Relaxed surfaces of Os2CoAl4Au2 (Cmcm)

Miller indices refer to the conventional cell with roughly a = 4.2 Å, b = 28.0 Å, c = 4.2 Å. A slab's termination, or an adsorbate's site, needn't be the most stable one. Unless it was free, the lattice is the bulk crystal's, which may come from another functional.

A (010) slab with Al4Au6Co beyond the crystal's formula (8 Al, 8 Au, 2 Co and 2 Os atoms), relaxed in r2SCAN:
20
Lattice="4.2387 0 0 0 4.2394 0 0 0 28.36" pbc="T T F"
Au 3.179 0 7.011
Au 1.06 2.12 6.983
Al 1.06 0 8.628
Al 3.179 2.12 8.629
Co 3.179 0 10.141
Os 1.06 2.12 10.108
Al 1.06 0 11.486
Al 3.179 2.12 11.488
Au 3.179 0 13.097
Au 1.06 2.12 13.15
Au 3.179 2.12 15.21
Au 1.06 0 15.263
Al 3.179 0 16.874
Al 1.06 2.12 16.872
Co 1.06 0 18.219
Os 3.179 2.12 18.252
Al 3.179 0 19.732
Al 1.06 2.12 19.731
Au 1.06 0 21.349
Au 3.179 2.12 21.377

A (010) slab (8 Al, 4 Au, 2 Co and 4 Os atoms), relaxed in r2SCAN:
18
Lattice="4.2387 0 0 0 4.2394 0 0 0 26.2974" pbc="T T F"
Au 3.179 0 7.138
Au 1.06 2.12 7.172
Al 1.06 0 8.787
Al 3.179 2.12 8.787
Os 3.179 0 10.18
Co 1.06 2.12 10.232
Al 1.06 0 11.662
Al 3.179 2.12 11.662
Os 3.179 0 13.146
Os 1.06 2.12 13.152
Al 1.06 0 14.636
Al 3.179 2.12 14.636
Co 3.179 0 16.065
Os 1.06 2.12 16.117
Al 1.06 0 17.51
Al 3.179 2.12 17.51
Au 3.179 0 19.125
Au 1.06 2.12 19.16

A (010) slab with Au2 beyond the crystal's formula (16 Al, 10 Au, 4 Co and 8 Os atoms), relaxed in r2SCAN:
38
Lattice="4.2394 0 0 0 8.4775 0 0 0 30.5369" pbc="T T F"
Au 0 3.178 7.607
Au 2.12 7.417 9.221
Au 0 0.946 9.292
Au 2.12 3.18 9.33
Au 0 5.411 9.29
Al 2.12 1.023 10.924
Al 0 3.18 10.948
Al 2.12 5.335 10.925
Al 0 7.416 10.943
Co 0 1.054 12.328
Os 2.12 3.181 12.26
Co 0 5.304 12.334
Os 2.12 7.417 12.33
Al 2.12 1.07 13.784
Al 0 3.181 13.781
Al 2.12 5.289 13.791
Al 0 7.415 13.801
Os 0 1.06 15.26
Os 2.12 3.18 15.255
Os 0 5.297 15.281
Os 2.12 7.417 15.277
Al 2.12 1.062 16.736
Al 0 3.189 16.745
Al 2.12 5.297 16.756
Al 0 7.407 16.753
Os 0 1.061 18.207
Co 2.12 3.174 18.203
Co 2.12 7.424 18.209
Os 0 5.297 18.277
Al 2.12 1.061 19.594
Al 0 3.142 19.612
Al 2.12 5.297 19.589
Al 0 7.454 19.613
Au 2.12 3.066 21.247
Au 0 5.298 21.207
Au 2.12 7.531 21.245
Au 0 1.06 21.316
Au 2.12 5.3 22.93

A (010) slab with Al4CoOs2 beyond the crystal's formula (32 Al, 14 Au, 8 Co and 16 Os atoms), relaxed in r2SCAN:
70
Lattice="5.995 0 0 0.0009 5.995 0 0 0 40.273" pbc="T T F"
Au 3.748 2.248 7.118
Au 0.75 2.248 7.201
Au 3.748 5.246 7.201
Al 2.249 0.75 8.786
Al 5.245 0.75 8.786
Al 2.25 3.746 8.785
Al 5.245 3.746 8.786
Os 0.75 5.246 10.106
Co 0.75 2.248 10.236
Os 3.747 2.248 10.198
Co 3.748 5.246 10.236
Al 2.239 0.74 11.656
Al 5.255 0.74 11.656
Al 2.24 3.756 11.656
Al 5.255 3.756 11.656
Os 0.75 2.248 13.149
Os 3.747 2.248 13.146
Os 0.75 5.246 13.144
Os 3.748 5.246 13.149
Al 2.25 0.751 14.606
Al 5.244 0.751 14.606
Al 2.251 3.745 14.606
Al 5.244 3.745 14.606
Os 0.75 2.248 16.119
Co 3.747 2.248 16.105
Co 0.75 5.246 16.1
Os 3.748 5.246 16.119
Al 2.247 0.748 17.437
Al 5.247 0.748 17.433
Al 2.248 3.748 17.433
Al 5.247 3.748 17.437
Au 3.747 2.248 19.042
Au 0.75 5.246 19.045
Au 0.75 2.248 19.105
Au 3.748 5.246 19.105
Au 2.248 0.749 21.168
Au 5.246 0.749 21.228
Au 2.249 3.747 21.231
Au 5.246 3.747 21.168
Al 0.749 2.247 22.836
Al 3.748 2.247 22.84
Al 0.749 5.247 22.84
Al 3.749 5.247 22.836
Os 2.248 0.749 24.154
Co 5.246 0.749 24.173
Co 2.248 3.747 24.168
Os 5.246 3.747 24.154
Al 3.745 2.25 25.667
Al 0.752 2.25 25.667
Al 0.752 5.244 25.667
Al 3.746 5.244 25.667
Os 2.248 0.749 27.124
Os 5.246 0.749 27.129
Os 2.249 3.747 27.127
Os 5.246 3.747 27.124
Al 0.741 2.239 28.617
Al 3.756 2.239 28.617
Al 0.741 5.255 28.617
Al 3.757 5.255 28.617
Co 2.248 0.749 30.037
Co 5.246 3.747 30.037
Os 2.249 3.747 30.075
Os 5.246 0.749 30.167
Al 0.751 2.249 31.487
Al 3.746 2.249 31.488
Al 0.751 5.245 31.488
Al 3.747 5.245 31.487
Au 2.248 0.749 33.072
Au 5.246 3.747 33.072
Au 2.248 3.747 33.155

A (010) slab with Au4 beyond the crystal's formula (8 Al, 8 Au, 2 Co and 4 Os atoms), relaxed in r2SCAN:
22
Lattice="4.2387 0 0 0 4.2394 0 0 0 30.5369" pbc="T T F"
Au 3.179 0 7.337
Au 1.06 2.12 7.337
Au 3.179 2.12 9.295
Au 1.06 0 9.357
Al 3.179 0 10.985
Al 1.06 2.12 10.985
Co 1.06 0 12.314
Os 3.179 2.12 12.289
Al 3.179 0 13.808
Al 1.06 2.12 13.808
Os 1.06 0 15.271
Os 3.179 2.12 15.265
Al 3.179 0 16.729
Al 1.06 2.12 16.729
Os 1.06 0 18.248
Co 3.179 2.12 18.223
Al 3.179 0 19.552
Al 1.06 2.12 19.552
Au 1.06 0 21.242
Au 3.179 2.12 21.18
Au 3.179 0 23.2
Au 1.06 2.12 23.2

A (010) slab with Au8 beyond the crystal's formula (8 Al, 12 Au, 2 Co and 4 Os atoms), relaxed in r2SCAN:
26
Lattice="4.2387 0 0 0 4.2394 0 0 0 33.7455" pbc="T T F"
Au 1.06 0 6.954
Au 3.179 2.12 6.96
Au 3.179 0 8.892
Au 1.06 2.12 8.892
Au 3.179 2.12 10.91
Au 1.06 0 10.966
Al 3.179 0 12.573
Al 1.06 2.12 12.573
Co 1.06 0 13.916
Os 3.179 2.12 13.9
Al 3.179 0 15.403
Al 1.06 2.12 15.403
Os 1.06 0 16.876
Os 3.179 2.12 16.87
Al 3.179 0 18.342
Al 1.06 2.12 18.343
Os 1.06 0 19.846
Co 3.179 2.12 19.83
Al 3.179 0 21.173
Al 1.06 2.12 21.173
Au 1.06 0 22.835
Au 3.179 2.12 22.78
Au 3.179 0 24.853
Au 1.06 2.12 24.853
Au 1.06 0 26.786
Au 3.179 2.12 26.792
